Relaxed crystal structures

LiTiSi2O6 (C2/c), relaxed in r2SCAN+U:
{"group": "C2/c", "cell": {"a": 9.616, "b": 8.88, "c": 5.335, "beta": 109.93}, "sites": [["Li", "4e", 0, 0.2503, 0.25], ["Ti", "4e", 0, 0.5987, 0.25], ["Si", "8f", 0.1992, 0.088, 0.7266], ["O", "8f", 0.1194, 0.4159, 0.1586], ["O", "8f", 0.1255, 0.2513, 0.6558], ["O", "8f", 0.1433, -0.008, 0.4499]]}

Pb2TiTcO6 (Pc), relaxed in r2SCAN+U:
{"group": "Pc", "cell": {"a": 7.937, "b": 5.606, "c": 5.647, "beta": 90.02}, "sites": [["Pb", "2a", 0.268, 0.7469, 0.068], ["Pb", "2a", 0.7757, 0.7489, 0.0674], ["Ti", "2a", 0.0215, 0.2491, 0.0487], ["Tc", "2a", 0.5215, 0.2489, 0.0297], ["O", "2a", 0.267, 0.2722, 0.0142], ["O", "2a", 0.7762, 0.2303, 0.0141], ["O", "2a", 0.012, 0.5057, 0.2613], ["O", "2a", 0.0313, -0.0029, 0.2648], ["O", "2a", 0.5322, 0.5105, 0.2664], ["O", "2a", 0.5107, 0.0018, 0.2787]]}

Ra2TiTcO6 (Amm2), relaxed in r2SCAN+U:
{"group": "Amm2", "cell": {"a": 8.133, "b": 5.777, "c": 5.793}, "sites": [["Ra", "4c", 0.2499, 0, 0.5], ["Ti", "2a", 0, 0, 0.0204], ["Tc", "2b", 0.5, 0, -0.0036], ["O", "4c", 0.2466, 0, -0.0063], ["O", "4d", 0, 0.242, 0.2326], ["O", "4e", 0.5, 0.2497, 0.2468]]}

Ra2TiTcO6 (Amm2), relaxed in r2SCAN+U:
{"group": "Amm2", "cell": {"a": 16.233, "b": 5.788, "c": 5.805}, "sites": [["Ra", "2a", 0, 0, 0.502], ["Ra", "4c", 0.2496, 0, 0.4976], ["Ra", "2b", 0.5, 0, 0.4938], ["Ti", "4c", 0.1241, 0, 0.0197], ["Tc", "4c", 0.3742, 0, -0.0063], ["O", "2a", 0, 0, -0.0117], ["O", "4c", 0.2478, 0, -0.0095], ["O", "2b", 0.5, 0, -0.0058], ["O", "8f", 0.1243, 0.2409, 0.2297], ["O", "8f", 0.3743, 0.2498, 0.2439]]}

Ra2TiTcO6 (Fm-3m), relaxed in r2SCAN+U:
{"group": "Fm-3m", "cell": {"a": 8.139}, "sites": [["Ra", "8c", 0.25, 0.25, 0.25], ["Ti", "4a", 0, 0, 0], ["Tc", "4b", 0.5, 0.5, 0.5], ["O", "24e", 0.2476, 0, 0]]}

Ba2MnTiO6 (R3m), relaxed in r2SCAN+U:
{"group": "R3m", "cell": {"a": 5.701, "c": 27.993}, "sites": [["Ba", "3a", 0, 0, 0.2857], ["Ba", "3a", 0, 0, 0.7144], ["Ba", "3a", 0, 0, 0.1294], ["Ba", "3a", 0, 0, 0.8714], ["Ti", "3a", 0, 0, 0.0022], ["Ti", "3a", 0, 0, 0.5921], ["Mn", "3a", 0, 0, 0.499], ["Mn", "3a", 0, 0, 0.4092], ["O", "9b", 0.1463, -0.1463, 0.4534], ["O", "9b", -0.1489, 0.1489, 0.5402], ["O", "9b", 0.168, -0.168, 0.6249], ["O", "9b", -0.1663, 0.1663, 0.3717]]}
